Relaxed crystal structures

Sc4NiTe (Pnma), relaxed in r2SCAN:
{"group": "Pnma", "cell": {"a": 7.615, "b": 3.712, "c": 17.889}, "sites": [["Sc", "4c", 0.0093, 0.25, 0.0666], ["Sc", "4c", 0.3588, 0.25, 0.9513], ["Sc", "4c", 0.3547, 0.25, 0.1471], ["Sc", "4c", 0.4572, 0.25, 0.7115], ["Ni", "4c", 0.2388, 0.25, 0.5521], ["Te", "4c", 0.2381, 0.25, 0.3123]]}

Sc4NiTe (P21/m), relaxed in r2SCAN:
{"group": "P2_1/m", "cell": {"a": 7.65, "b": 3.826, "c": 8.635, "beta": 93.46}, "sites": [["Sc", "2e", 0.8489, 0.25, 0.0421], ["Sc", "2e", 0.3676, 0.25, 0.4016], ["Sc", "2e", 0.9573, 0.25, 0.6844], ["Sc", "2e", 0.474, 0.25, 0.8488], ["Ni", "2e", 0.2301, 0.25, 0.1356], ["Te", "2e", 0.7505, 0.25, 0.3678]]}

Sc4PdTe (Pnma), relaxed in r2SCAN:
{"group": "Pnma", "cell": {"a": 7.706, "b": 3.782, "c": 18.032}, "sites": [["Sc", "4c", -0.0112, 0.25, 0.0688], ["Sc", "4c", 0.3461, 0.25, 0.151], ["Sc", "4c", 0.3716, 0.25, 0.9448], ["Sc", "4c", 0.4705, 0.25, 0.7129], ["Pd", "4c", 0.2571, 0.25, 0.5535], ["Te", "4c", 0.2263, 0.25, 0.3114]]}

Sc4PdTe (P21/m), relaxed in r2SCAN:
{"group": "P2_1/m", "cell": {"a": 7.715, "b": 3.88, "c": 8.816, "beta": 93.06}, "sites": [["Sc", "2e", 0.8504, 0.25, 0.0516], ["Sc", "2e", 0.3677, 0.25, 0.4099], ["Sc", "2e", 0.9616, 0.25, 0.6748], ["Sc", "2e", 0.474, 0.25, 0.8457], ["Pd", "2e", 0.2316, 0.25, 0.1352], ["Te", "2e", 0.7478, 0.25, 0.3669]]}

Th3P2Te (P63/mmc), relaxed in r2SCAN:
{"group": "P6_3/mmc", "cell": {"a": 4.162, "c": 21.917}, "sites": [["Th", "2a", 0, 0, 0], ["Th", "4f", "1/3", "2/3", 0.1491], ["P", "4f", "1/3", "2/3", 0.5771], ["Te", "2b", 0, 0, 0.25]]}

Th3P2Te (P-3m1), relaxed in r2SCAN:
{"group": "P-3m1", "cell": {"a": 4.191, "c": 10.78}, "sites": [["Th", "1a", 0, 0, 0], ["P", "2d", "1/3", "2/3", 0.1556], ["Th", "2d", "1/3", "2/3", 0.7015], ["Te", "1b", 0, 0, 0.5]]}

Sc6PdTe2 (P-62m), relaxed in r2SCAN:
{"group": "P-62m", "cell": {"a": 7.81, "c": 3.788}, "sites": [["Sc", "3f", 0.3946, 0, 0], ["Sc", "3g", 0.7531, 0, 0.5], ["Pd", "1a", 0, 0, 0], ["Te", "2d", "1/3", "2/3", 0.5]]}

Sc4Te4Se (C2/m), relaxed in r2SCAN:
{"group": "C2/m", "cell": {"a": 13.568, "b": 4.053, "c": 10.017, "beta": 120.08}, "sites": [["Sc", "4i", 0.194, 0, 0.2944], ["Sc", "4i", 0.4096, 0, 0.0923], ["Te", "4i", 0.1954, 0, 0.799], ["Te", "4i", 0.4011, 0, 0.5981], ["Se", "2a", 0, 0, 0]]}

Sc4Te4Se (I4/m), relaxed in r2SCAN:
{"group": "I4/m", "cell": {"a": 9.03, "c": 5.881}, "sites": [["Sc", "8h", 0.2181, 0.4058, 0], ["Te", "8h", 0.295, 0.0929, 0], ["Se", "2b", 0, 0, 0.5]]}
